Relaxed structures from a DFT study of these cases:
- HfCl4 adsorbed on a full inhibitor layer of butanethiol (bound by BuSH → C4H9S* + H*; 5.1 per nm²) on bare C54-TiSi2(001)
- the reaction HfCl4 → HfCl3* + Cl* at a full inhibitor layer of butanethiol (bound by BuSH → C4H9S* + H*; 5.1 per nm²) on bare C54-TiSi2(001)
- the reaction [C4H9S]* + HfCl4 → Cl* + [C4H9S]HfCl3 at a full inhibitor layer of butanethiol (bound by BuSH → C4H9S* + H*; 5.1 per nm²) on bare C54-TiSi2(001)
- HfCl4 adsorbed on a full inhibitor layer of butanethiol (bound by BuSH → C4H9S* + H*; 5.1 per nm²), less one molecule per cell, on bare C54-TiSi2(001)
- the reaction [C4H9S]* + HfCl4 → Cl* + [C4H9S]HfCl3 at a full inhibitor layer of butanethiol (bound by BuSH → C4H9S* + H*; 5.1 per nm²), less one molecule per cell, on bare C54-TiSi2(001)

They can include metastable forms and reference structures, such as a clean host or a free molecule. Learned potentials proposed many of the starting structures, and made any amorphous part.

A slab (C32Cl4H80HfS8Si64Ti32), relaxed in r2SCAN+rVV10 with the first 48 atoms held:
221
Lattice="12.5473 0 0 -1.763 12.492 0 0 0 30" pbc="T T F"
Si 4.962 0.254 6
Ti 2.242 0.781 6
Si 12.07 1.307 6
Si 9.447 1.816 6
Ti 6.727 2.342 6
Si 4.008 2.869 6
Si 1.384 3.377 6
Ti 11.212 3.904 6
Si 8.493 4.43 6
Si 5.869 4.939 6
Ti 3.15 5.465 6
Si 0.43 5.992 6
Si 10.354 6.5 6
Ti 7.634 7.027 6
Si 4.915 7.553 6
Si 2.292 8.062 6
Ti -0.428 8.588 6
Si 9.4 9.115 6
Si 6.776 9.623 6
Ti 4.057 10.15 6
Si 1.338 10.676 6
Si -1.286 11.184 6
Ti 8.542 11.711 6
Si 5.822 12.238 6
Ti 0 0 8.127
Si 9.828 0.527 8.127
Si 7.204 1.035 8.127
Ti 4.485 1.562 8.127
Si 1.765 2.088 8.127
Si 11.689 2.596 8.127
Ti 8.97 3.123 8.127
Si 6.25 3.65 8.127
Si 3.627 4.158 8.127
Ti 0.907 4.684 8.127
Si 10.735 5.211 8.127
Si 8.112 5.719 8.127
Ti 5.392 6.246 8.127
Si 2.673 6.773 8.127
Si 0.049 7.281 8.127
Ti 9.877 7.808 8.127
Si 7.158 8.334 8.127
Si 4.534 8.842 8.127
Ti 1.815 9.369 8.127
Si -0.905 9.896 8.127
Si 9.019 10.404 8.127
Ti 6.299 10.931 8.127
Si 3.58 11.457 8.127
Si 0.956 11.965 8.127
Si 0.935 1.064 10.234
Si -0.008 3.641 10.237
Ti 7.199 4.675 10.247
Ti -0.876 6.253 10.241
Si 6.279 7.27 10.248
Si 0.925 8.25 10.227
Si 5.267 9.825 10.22
Si 7.317 12.018 10.242
Si 3.585 0.523 10.276
Ti 10.752 1.59 10.333
Si 8.04 2.115 10.283
Si 5.471 2.562 10.293
Ti 2.734 3.096 10.323
Si 9.906 4.188 10.278
Si 4.49 5.194 10.306
Si 1.855 5.666 10.315
Si 8.885 6.82 10.263
Ti 3.609 7.765 10.288
Si 10.837 8.852 10.298
Si 2.768 10.389 10.311
Ti 0.04 10.943 10.3
Si 9.856 11.396 10.304
Ti 8.03 9.395 10.402
Ti 4.559 12.442 10.364
H 7.484 8.723 12.108
Si 6.369 10.912 12.078
Si 6.786 6.062 12.243
Si 0.459 9.392 12.248
Si 11.416 0.192 12.307
Si -0.482 4.821 12.253
Si 9.073 8.131 12.336
Si 2.798 8.969 12.3
Ti 0.416 2.339 12.448
Si 7.745 3.417 12.439
Si 2.17 4.381 12.433
Ti 2.15 11.647 12.419
Si -0.424 12.375 12.383
Ti 8.515 0.913 12.493
Si 5.847 1.06 12.537
Si 2.942 1.692 12.477
Si 10.281 2.976 12.492
Ti 5.028 3.897 12.462
Ti 9.449 5.584 12.505
Si 3.815 6.455 12.514
Ti 1.279 6.925 12.5
Si 11.344 7.468 12.474
Ti 5.668 8.476 12.542
Ti 10.55 10.164 12.636
H 5.131 2.238 13.245
H 5.796 5.407 13.225
H 4.841 0.262 13.549
H 8.705 7.108 13.489
H 6.989 0.966 13.635
H 10.722 6.466 13.636
H 4.648 7.222 13.578
Si 8.151 11.383 13.573
S 3.816 10.21 13.786
S -0.114 11.09 14.28
S 11.474 2.169 14.354
S 8.624 4.493 14.507
S 2.675 2.387 14.651
S 9.081 9.778 14.747
Cl 6.29 8.496 14.788
S 1.127 6.843 14.898
S 9.183 0.415 15.005
Cl 5.293 4.007 14.959
Hf 2.947 5.033 14.993
H 1.974 9.593 15.198
H 5.177 12.042 15.151
C 3.054 9.523 15.328
H 3.559 0.327 15.432
H 4.801 1.582 15.437
H -1.008 7.715 15.441
H 3.345 8.478 15.359
H 7.045 6.082 15.467
H 1.373 0.545 15.685
C 3.778 1.352 15.74
H -0.342 4.021 15.718
H 11.562 5.973 15.694
H 10.747 12.002 15.706
C 11.462 3.235 15.839
C 7.988 5.648 15.797
C -0.715 12.002 15.772
H 10.462 3.671 15.873
H 8.726 6.454 15.86
C -0.427 6.893 15.875
C 5.997 12.14 15.86
H 6.294 11.139 16.168
Cl 4.227 6.535 16.415
C 9.198 10.315 16.519
H 3.28 11.302 16.525
C 3.528 10.235 16.575
H 4.615 10.155 16.637
H 9.015 11.39 16.571
H 7.323 1.571 16.707
H 10.232 10.117 16.798
C 7.384 0.527 17.042
H 11.174 1.455 17.012
H 7.057 4.159 17.03
Cl 1.833 4.337 17.041
H -0.378 10.25 16.978
C -0.187 11.331 17.024
H 0.902 11.426 17.047
H 0.256 2.121 17.085
C 11.745 2.389 17.07
C 7.838 4.921 17.121
C 3.584 1.527 17.243
H 7.221 9.806 17.243
H 8.34 8.476 17.253
H 6.378 0.248 17.372
H 8.768 4.39 17.358
C -0.202 7.108 17.36
C 8.264 9.55 17.44
H 2.535 1.746 17.458
H 0.25 8.09 17.534
H 4.307 3.55 17.555
H 3.787 0.551 17.703
H 0.505 6.368 17.74
H 5.506 2.304 17.829
H 10.539 6.048 17.826
H 10.343 7.784 17.766
C 2.938 9.623 17.844
H 1.847 9.672 17.814
H 9.357 0.636 17.899
H 3.197 8.561 17.878
C 4.451 2.552 17.968
H 6.567 6.4 18.02
C 11.02 6.992 18.107
C 8.335 0.412 18.226
C 7.496 5.874 18.26
H 8.281 6.633 18.329
H 10.68 11.8 18.283
C -0.779 11.901 18.308
H 1.181 0.481 18.356
C 11.381 3.128 18.354
H 10.3 3.305 18.368
H 11.861 4.112 18.35
H 6.576 11.863 18.569
C 8.613 9.866 18.896
H 7.947 2.376 19.044
H 8.622 10.953 19.035
H 9.635 9.528 19.104
C 3.457 10.333 19.087
H 4.547 10.265 19.143
H 3.199 11.397 19.077
C 7.948 1.335 19.371
C 4.101 2.563 19.45
H 6.603 4.383 19.549
H -0.382 10.144 19.516
H 11.36 1.361 19.614
C 11.791 2.366 19.606
H 3.061 2.867 19.591
C 7.37 5.158 19.596
C 11.172 7.047 19.62
C -0.222 11.225 19.552
H 0.853 11.395 19.642
H 6.944 1.106 19.738
H 0.33 2.262 19.66
H 6.625 9.573 19.712
H 7.65 8.148 19.808
H 4.223 1.57 19.894
H 8.312 4.676 19.875
H -0.901 7.978 19.939
C 7.649 9.235 19.891
H 4.727 3.259 20.011
H -0.751 6.224 19.975
H 3.048 9.899 20.001
H 10.204 6.977 20.121
H 8.64 1.248 20.211
H 7.096 5.845 20.4
H 11.46 2.88 20.511
H -0.699 11.605 20.458
H 7.912 9.497 20.917

A slab (C32H80S8Si64Ti32), relaxed in r2SCAN+rVV10 with the first 48 atoms held:
216
Lattice="12.5473 0 0 -1.763 12.492 0 0 0 27.5" pbc="T T F"
Si 4.962 0.254 6
Ti 2.242 0.781 6
Si 12.07 1.307 6
Si 9.447 1.816 6
Ti 6.727 2.342 6
Si 4.008 2.869 6
Si 1.384 3.377 6
Ti 11.212 3.904 6
Si 8.493 4.43 6
Si 5.869 4.939 6
Ti 3.15 5.465 6
Si 0.43 5.992 6
Si 10.354 6.5 6
Ti 7.634 7.027 6
Si 4.915 7.553 6
Si 2.292 8.062 6
Ti -0.428 8.588 6
Si 9.4 9.115 6
Si 6.776 9.623 6
Ti 4.057 10.15 6
Si 1.338 10.676 6
Si -1.286 11.184 6
Ti 8.542 11.711 6
Si 5.822 12.238 6
Ti 0 0 8.127
Si 9.828 0.527 8.127
Si 7.204 1.035 8.127
Ti 4.485 1.562 8.127
Si 1.765 2.088 8.127
Si 11.689 2.596 8.127
Ti 8.97 3.123 8.127
Si 6.25 3.65 8.127
Si 3.627 4.158 8.127
Ti 0.907 4.684 8.127
Si 10.735 5.211 8.127
Si 8.112 5.719 8.127
Ti 5.392 6.246 8.127
Si 2.673 6.773 8.127
Si 0.049 7.281 8.127
Ti 9.877 7.808 8.127
Si 7.158 8.334 8.127
Si 4.534 8.842 8.127
Ti 1.815 9.369 8.127
Si -0.905 9.896 8.127
Si 9.019 10.404 8.127
Ti 6.299 10.931 8.127
Si 3.58 11.457 8.127
Si 0.956 11.965 8.127
Si 0.933 1.056 10.234
Si 0.007 3.657 10.223
Si 4.482 5.152 10.239
Si 1.799 5.741 10.226
Si 6.318 7.241 10.241
Si 0.889 8.309 10.24
Si 5.266 9.823 10.222
Si 7.314 12.003 10.249
Si 3.584 0.491 10.251
Ti 10.769 1.588 10.34
Si 8.05 2.106 10.288
Si 5.492 2.539 10.287
Ti 2.703 3.115 10.304
Si 9.914 4.173 10.292
Ti 7.191 4.673 10.321
Ti 11.654 6.268 10.258
Si 8.878 6.791 10.271
Ti 3.597 7.775 10.275
Si 10.83 8.874 10.301
Si 2.772 10.444 10.307
Ti 0.038 10.957 10.306
Si 9.847 11.409 10.323
Ti 8.021 9.382 10.408
Ti 4.576 12.435 10.398
H 7.441 8.652 12.137
Si 6.368 10.868 12.101
Si -0.465 4.819 12.249
Si 11.489 0.232 12.334
Si 2.106 4.564 12.273
Si 3.917 6.345 12.341
Si 9.062 8.099 12.302
Si 2.776 9.039 12.255
Si 0.446 9.454 12.295
Si 3.11 1.694 12.37
Ti 0.511 2.375 12.404
Ti 4.894 3.796 12.42
Si 6.441 5.912 12.398
Ti 5.574 8.407 12.436
Si -0.357 12.394 12.412
Ti 8.554 0.903 12.492
Si 10.353 2.962 12.519
Si 7.831 3.414 12.483
Ti 9.499 5.556 12.498
Ti 1.294 6.977 12.479
Si 11.338 7.486 12.489
Ti 2.226 11.694 12.48
Si 5.832 1.128 12.609
Ti 10.512 10.149 12.648
H 8.618 7.048 13.397
H 5.591 2.445 13.485
Si 8.205 11.386 13.507
H 7.075 0.97 13.622
H 5.887 4.889 13.606
H 4.535 7.219 13.578
H 4.933 0.272 13.703
H 10.756 6.496 13.681
S 3.984 10 13.855
S 3.164 3.014 14.268
S 11.695 2.353 14.426
S -0.013 11.239 14.374
S 8.602 4.511 14.55
S 8.999 9.688 14.727
S 1.238 6.545 14.797
S 9.322 0.417 14.986
H 6.916 6.191 15.065
H 5.423 11.815 15.117
H 11.328 4.618 15.164
H 2.093 9.378 15.216
H 1.606 0.926 15.423
C 3.169 9.354 15.395
H 3.478 8.315 15.514
H 0.054 8.542 15.535
H 3.969 1.19 15.627
C 11.783 3.734 15.621
C 7.751 5.749 15.617
H 5.031 2.602 15.729
H -0.928 7.083 15.668
C -0.516 12.427 15.706
H -1.606 12.465 15.683
C 3.99 2.275 15.756
H 0.293 3.953 15.794
H 8.483 6.544 15.791
C 0.076 7.49 15.842
C 6.141 12.154 15.861
H 7.208 1.647 16.302
H 3.279 11.271 16.33
C 9.397 10.33 16.415
H 6.514 11.282 16.407
H 2.881 4.759 16.485
H 10.482 10.279 16.518
H 9.082 11.376 16.466
H 10.036 3.017 16.629
C 3.573 10.239 16.557
H 6.605 4.303 16.715
H 4.662 10.237 16.653
C 7.293 0.68 16.814
C 11.055 3.318 16.891
C 7.288 5.135 16.924
H 6.27 0.366 17.049
H 2.244 2.421 16.996
C 3.297 2.718 17.031
H -0.047 10.884 17.125
C 0.009 11.977 17.059
H 1.074 12.225 17.147
H 11.543 2.433 17.318
C 3.382 4.216 17.294
H 4.432 4.524 17.266
C 0.474 7.335 17.298
H 7.624 9.455 17.263
H 8.149 4.702 17.446
H 5.678 6.498 17.351
H 1.469 7.759 17.444
H 9.047 8.44 17.365
H 10.473 5.289 17.504
H 0.576 6.27 17.521
C 8.703 9.476 17.46
C 6.607 6.161 17.827
H 1.882 9.831 17.832
H 9.061 1.243 17.913
H 3.749 2.171 17.871
C 11.008 4.43 17.93
H 7.246 7.046 17.903
C 2.974 9.831 17.898
H -0.637 9.03 18.019
C 8.061 0.845 18.119
H -0.524 4.778 18.138
H 11.052 7.509 18.14
H 3.273 8.804 18.135
H 10.729 12.289 18.14
C 0.999 0.08 18.233
H 1.024 1.173 18.183
C -0.51 7.97 18.27
C 2.764 4.596 18.632
H 6.446 12.348 18.57
H 7.154 2.736 18.665
H 1.708 4.313 18.665
H 2.823 5.672 18.81
H 3.105 11.794 18.807
C 8.955 9.968 18.882
C 3.418 10.767 19.014
H 8.582 10.994 18.981
C 7.325 1.748 19.099
H 9.335 3.639 19.064
H 10.034 10.015 19.063
H 4.507 10.771 19.114
C 10.353 3.995 19.233
H 5.687 4.735 19.185
C 6.321 5.623 19.223
H 6.347 1.328 19.352
H 3.265 4.09 19.462
H -0.214 11.013 19.639
C -0.214 12.105 19.574
H 10.912 3.176 19.694
H 7.25 5.342 19.726
C -0.066 7.835 19.72
H 0.817 12.44 19.711
H 5.816 6.366 19.844
H 7.217 9.018 19.768
H 8.688 8.051 19.859
H 0.901 8.321 19.879
C 8.298 9.071 19.922
H 7.881 1.883 20.028
H 10.307 4.815 19.954
H 0.049 6.782 19.993
H 2.992 10.478 19.977
H -0.784 8.284 20.41
H -0.804 12.49 20.408
H 8.475 9.434 20.936

A slab (C28ClH71S7Si64Ti32), relaxed in r2SCAN+rVV10 with the first 48 atoms held:
203
Lattice="12.5473 0 0 -1.763 12.492 0 0 0 30" pbc="T T F"
Si 4.962 0.254 6
Ti 2.242 0.781 6
Si 12.07 1.307 6
Si 9.447 1.816 6
Ti 6.727 2.342 6
Si 4.008 2.869 6
Si 1.384 3.377 6
Ti 11.212 3.904 6
Si 8.493 4.43 6
Si 5.869 4.939 6
Ti 3.15 5.465 6
Si 0.43 5.992 6
Si 10.354 6.5 6
Ti 7.634 7.027 6
Si 4.915 7.553 6
Si 2.292 8.062 6
Ti -0.428 8.588 6
Si 9.4 9.115 6
Si 6.776 9.623 6
Ti 4.057 10.15 6
Si 1.338 10.676 6
Si -1.286 11.184 6
Ti 8.542 11.711 6
Si 5.822 12.238 6
Ti 0 0 8.127
Si 9.828 0.527 8.127
Si 7.204 1.035 8.127
Ti 4.485 1.562 8.127
Si 1.765 2.088 8.127
Si 11.689 2.596 8.127
Ti 8.97 3.123 8.127
Si 6.25 3.65 8.127
Si 3.627 4.158 8.127
Ti 0.907 4.684 8.127
Si 10.735 5.211 8.127
Si 8.112 5.719 8.127
Ti 5.392 6.246 8.127
Si 2.673 6.773 8.127
Si 0.049 7.281 8.127
Ti 9.877 7.808 8.127
Si 7.158 8.334 8.127
Si 4.534 8.842 8.127
Ti 1.815 9.369 8.127
Si -0.905 9.896 8.127
Si 9.019 10.404 8.127
Ti 6.299 10.931 8.127
Si 3.58 11.457 8.127
Si 0.956 11.965 8.127
Si 0.936 1.055 10.236
Si 0.001 3.641 10.234
Si 6.314 7.252 10.249
Si 0.897 8.302 10.239
Si 5.262 9.834 10.245
Si 7.32 12.018 10.24
Si 3.585 0.497 10.253
Ti 10.78 1.565 10.276
Si 8.055 2.093 10.291
Si 5.475 2.541 10.296
Ti 2.695 3.153 10.299
Si 9.908 4.188 10.266
Ti 7.198 4.674 10.309
Si 4.476 5.16 10.27
Si 1.831 5.711 10.265
Ti -0.855 6.23 10.286
Si 8.875 6.817 10.293
Ti 3.597 7.78 10.266
Si 10.789 8.836 10.272
Si 2.771 10.434 10.319
Ti 0.012 10.943 10.316
Si 9.845 11.415 10.285
Ti 8.039 9.368 10.392
Ti 4.577 12.446 10.409
H 7.433 8.68 12.065
Si 6.436 10.888 12.094
Si 3.126 1.68 12.245
Si 11.396 0.2 12.298
Si 10.259 2.974 12.317
Si -0.402 4.753 12.312
Si 2.757 9.011 12.274
Si 0.407 9.434 12.313
Ti 0.447 2.315 12.425
Si 6.432 5.885 12.356
Si 3.88 6.417 12.357
Si 11.263 7.514 12.432
Si 8.972 8.136 12.437
Ti 10.431 10.141 12.438
Si -0.402 12.385 12.449
Ti 8.602 0.883 12.533
Si 7.751 3.39 12.509
Ti 4.902 3.74 12.465
Si 2.217 4.5 12.517
Ti 9.455 5.545 12.479
Ti 1.262 6.947 12.454
Ti 2.234 11.682 12.493
Ti 5.627 8.405 12.561
Si 5.821 1.125 12.702
H 8.55 6.977 13.429
H 5.525 2.402 13.621
H 5.892 4.894 13.564
H 10.648 6.486 13.61
H 4.479 7.227 13.602
Si 8.283 11.248 13.599
H 4.949 0.237 13.748
H 7.101 0.916 13.656
S 3.938 10.053 13.821
S 3.254 3.671 14.41
S 0.473 11.483 14.381
S 8.603 4.307 14.472
S -0.157 1.876 14.636
S 0.626 6.629 14.72
Cl 6.727 8.562 14.709
S 9.425 0.43 14.914
H 6.977 6.023 15.092
H 3.071 8.235 15.147
H 2.69 1.197 15.239
H 3.564 5.944 15.19
H 11.327 8.097 15.174
H 0.311 8.944 15.338
C 3.19 9.301 15.344
H 5.625 11.679 15.278
H 11.263 3.849 15.428
H 2.198 9.749 15.419
H 0.464 3.989 15.596
C 3.702 4.959 15.643
C 7.548 5.265 15.629
C -0.203 8.013 15.579
C 2.45 0.242 15.71
C -0.381 3.315 15.739
H 4.77 4.814 15.812
H 6.826 1.541 15.852
C 6.281 12.259 15.928
H 6.856 4.536 16.058
H 1.473 0.336 16.186
H 2.709 12.201 16.208
H 9.053 6.657 16.258
H 4.99 9.1 16.499
C 7.302 0.905 16.61
C 3.998 9.543 16.605
C 8.389 5.911 16.714
H 6.728 11.582 16.66
C 1.742 12.311 16.711
H 4.142 10.614 16.773
H 8.853 2.359 16.926
C 2.92 4.819 16.944
H 2.009 5.421 16.876
H 2.595 3.781 17.079
C -0.257 7.8 17.081
H 1.483 11.329 17.122
H 6.486 0.459 17.191
C 12.062 2.854 17.184
H 9.031 5.158 17.185
H 11.243 2.132 17.279
H -0.873 6.923 17.31
H 6.861 7.304 17.289
H 4.165 1.711 17.513
C 8.163 1.763 17.532
H 0.431 2.318 17.462
H 0.748 7.578 17.456
H 10.717 9.219 17.467
H -0.225 9.908 17.5
H 3.015 7.896 17.572
H 6.653 3.295 17.808
H 10.951 4.571 17.841
C 7.516 6.573 17.776
C 3.282 8.932 17.807
C -0.805 9.027 17.802
C 3.623 0.823 17.86
H 4.25 6.192 17.946
H 2.334 9.455 17.979
H 2.621 1.168 18.141
C 11.844 4.015 18.148
H 0.132 4.718 18.064
H 8.784 1.113 18.159
C 3.749 5.24 18.154
H 6.863 5.816 18.226
H 4.553 4.509 18.306
C 7.324 2.679 18.413
H 8.963 8.043 18.432
H 3.539 12.338 18.841
C 8.344 7.25 18.858
H 5.059 8.405 18.927
H 7.947 3.353 19.005
C 4.305 0.224 19.083
H 6.702 2.102 19.101
C 4.134 8.97 19.068
H 2.14 6.128 19.3
H 9.012 6.534 19.346
C -0.76 8.874 19.316
H 4.41 9.996 19.324
C 2.909 5.359 19.417
H 1.962 11.875 19.474
C 11.695 3.556 19.591
H 2.398 4.418 19.637
H 7.715 7.698 19.63
H 11.221 7.997 19.638
H 10.836 2.887 19.7
H 0.27 8.745 19.661
H -1.177 9.746 19.823
H 4.414 0.957 19.884
H 0.033 3.006 19.922
H 3.605 8.541 19.921
H 11.553 4.398 20.271
H 3.517 5.623 20.284

A slab (C28Cl4H70HfS7Si64Ti32), relaxed in r2SCAN+rVV10 with the first 48 atoms held:
206
Lattice="12.5473 0 0 -1.763 12.492 0 0 0 30" pbc="T T F"
Si 4.962 0.254 6
Ti 2.242 0.781 6
Si 12.07 1.307 6
Si 9.447 1.816 6
Ti 6.727 2.342 6
Si 4.008 2.869 6
Si 1.384 3.377 6
Ti 11.212 3.904 6
Si 8.493 4.43 6
Si 5.869 4.939 6
Ti 3.15 5.465 6
Si 0.43 5.992 6
Si 10.354 6.5 6
Ti 7.634 7.027 6
Si 4.915 7.553 6
Si 2.292 8.062 6
Ti -0.428 8.588 6
Si 9.4 9.115 6
Si 6.776 9.623 6
Ti 4.057 10.15 6
Si 1.338 10.676 6
Si -1.286 11.184 6
Ti 8.542 11.711 6
Si 5.822 12.238 6
Ti 0 0 8.127
Si 9.828 0.527 8.127
Si 7.204 1.035 8.127
Ti 4.485 1.562 8.127
Si 1.765 2.088 8.127
Si 11.689 2.596 8.127
Ti 8.97 3.123 8.127
Si 6.25 3.65 8.127
Si 3.627 4.158 8.127
Ti 0.907 4.684 8.127
Si 10.735 5.211 8.127
Si 8.112 5.719 8.127
Ti 5.392 6.246 8.127
Si 2.673 6.773 8.127
Si 0.049 7.281 8.127
Ti 9.877 7.808 8.127
Si 7.158 8.334 8.127
Si 4.534 8.842 8.127
Ti 1.815 9.369 8.127
Si -0.905 9.896 8.127
Si 9.019 10.404 8.127
Ti 6.299 10.931 8.127
Si 3.58 11.457 8.127
Si 0.956 11.965 8.127
Si -0.003 3.645 10.247
Si 6.299 7.261 10.238
Ti 3.584 7.801 10.236
Si 3.583 0.513 10.255
Si 0.931 1.041 10.257
Ti 10.775 1.561 10.318
Si 8.045 2.094 10.261
Si 5.452 2.578 10.295
Ti 2.687 3.17 10.299
Si 9.927 4.138 10.281
Ti 7.22 4.655 10.268
Si 4.492 5.186 10.305
Si 1.819 5.741 10.274
Ti 11.66 6.255 10.304
Si 8.93 6.768 10.274
Si 0.866 8.313 10.25
Si 10.756 8.865 10.274
Ti 8.093 9.335 10.253
Si 5.333 9.919 10.278
Si 2.775 10.421 10.315
Ti 0.007 10.941 10.349
Si 9.849 11.412 10.262
Si 7.21 11.991 10.279
Ti 6.284 0.008 10.365
Si 7.151 10.604 12.176
Si 11.51 0.181 12.302
Si 3.164 1.719 12.254
Si -0.418 4.786 12.294
Si 6.765 5.981 12.302
Si 3.882 6.502 12.345
Si 2.734 9.011 12.291
Si 0.264 9.387 12.332
Ti 8.54 0.862 12.438
Ti 0.48 2.326 12.421
Si 7.725 3.333 12.408
Si 10.937 7.561 12.423
Ti 5.714 8.505 12.365
Si 10.312 2.912 12.48
Ti 4.939 3.781 12.474
Si 2.219 4.553 12.495
Ti 9.435 5.45 12.465
Ti 1.219 6.976 12.495
Si 8.356 8.055 12.465
Ti 10.145 10.082 12.465
Ti 2.316 11.722 12.454
Si -0.303 12.394 12.534
Si 5.904 1.201 12.701
H 5.958 5.176 13.446
H 4.717 7.26 13.509
H 10.538 6.538 13.634
H 7.235 8.528 13.623
S 4.148 10.112 13.614
H 5.008 0.266 13.665
H 7.147 0.824 13.711
H 5.532 2.423 13.673
Si 8.238 11.769 13.863
S 3.264 3.778 14.408
S 11.691 2.214 14.49
S 8.499 4.358 14.486
S 0.749 11.58 14.451
S 0.781 6.731 14.797
S 9.347 10.196 14.91
H 11.508 4.545 15.034
H 2.831 1.375 15.095
H 3.469 6.081 15.08
H 6.972 6.181 15.096
H 0.617 9.109 15.242
H 3.696 8.489 15.344
C 3.812 9.575 15.344
C 11.952 3.682 15.541
C 3.765 5.134 15.54
H 10.721 12.086 15.543
H 0.48 3.859 15.601
H 4.855 5.089 15.582
C 7.666 5.536 15.641
H 9.259 6.971 15.643
H 2.864 10.03 15.641
H 3.173 12.362 15.551
C 2.873 0.436 15.65
H -0.822 8.224 15.746
C 0.276 8.206 15.749
H 5.887 9.524 15.908
H 5.154 11.109 16.029
H 4.705 2.336 16.118
C 10.29 11.247 16.092
C 4.97 10.044 16.213
C 4.24 0.249 16.304
H 6.879 1.141 16.263
H 7.092 4.921 16.342
H 2.062 0.439 16.384
C 8.713 6.356 16.369
H -1.439 10.612 16.437
H 10.252 3.41 16.821
H 9.447 5.682 16.819
H 8.673 12.433 16.842
C 4.844 1.539 16.855
C 11.342 3.487 16.919
C 3.159 5.003 16.924
H 2.082 5.187 16.858
H 7.416 7.953 16.994
H 1.905 8.095 17.141
H 2.424 11.981 17.092
C 6.325 1.397 17.171
C 0.811 8.145 17.171
C 9.41 11.718 17.232
H 11.684 2.539 17.347
H 3.293 3.987 17.307
H 11.495 5.583 17.377
H 3.777 6.992 17.392
C 8.123 7.252 17.452
H 9.769 8.647 17.486
H 6.744 2.327 17.561
H 0.476 7.215 17.644
H 0.737 10.262 17.575
H 8.843 10.876 17.642
H 4.279 1.869 17.743
C 4.711 9.831 17.701
H 6.503 0.611 17.909
H 0.041 0.691 17.909
C 11.715 4.626 17.863
C 3.8 6.01 17.874
H 4.537 8.769 17.898
H 0.252 4.616 18.023
H 4.86 5.763 18.005
C 0.386 9.328 18.034
H 3.789 10.35 17.983
H -0.707 9.386 18.053
H 7.548 6.644 18.161
C 9.217 8.016 18.187
H 6.78 9.764 18.334
C 10.226 12.374 18.339
H 6.077 11.376 18.384
H 9.931 7.327 18.646
C 5.868 10.319 18.563
H -1.606 11.648 18.744
H 8.817 8.657 18.975
H 10.398 1.159 19.068
H 9.913 4.588 19.07
H 2.062 6.372 19.113
C 10.998 4.538 19.202
C 3.11 6.093 19.227
Cl 1.903 2.335 19.407
C 11.107 0.422 19.455
C 0.903 9.217 19.461
H 1.995 9.176 19.482
H 5.655 10.193 19.626
H 11.224 3.594 19.705
H 3.138 5.131 19.743
H 11.291 5.35 19.871
H 3.587 6.831 19.876
H 0.53 8.307 19.938
H 8.764 12.109 19.915
Cl 5.533 3.429 20.064
H 0.59 10.066 20.071
Cl 2.835 12.228 20.079
H 11.696 0.902 20.239
Hf 3.88 1.884 20.509
Cl 3.43 2.006 22.758
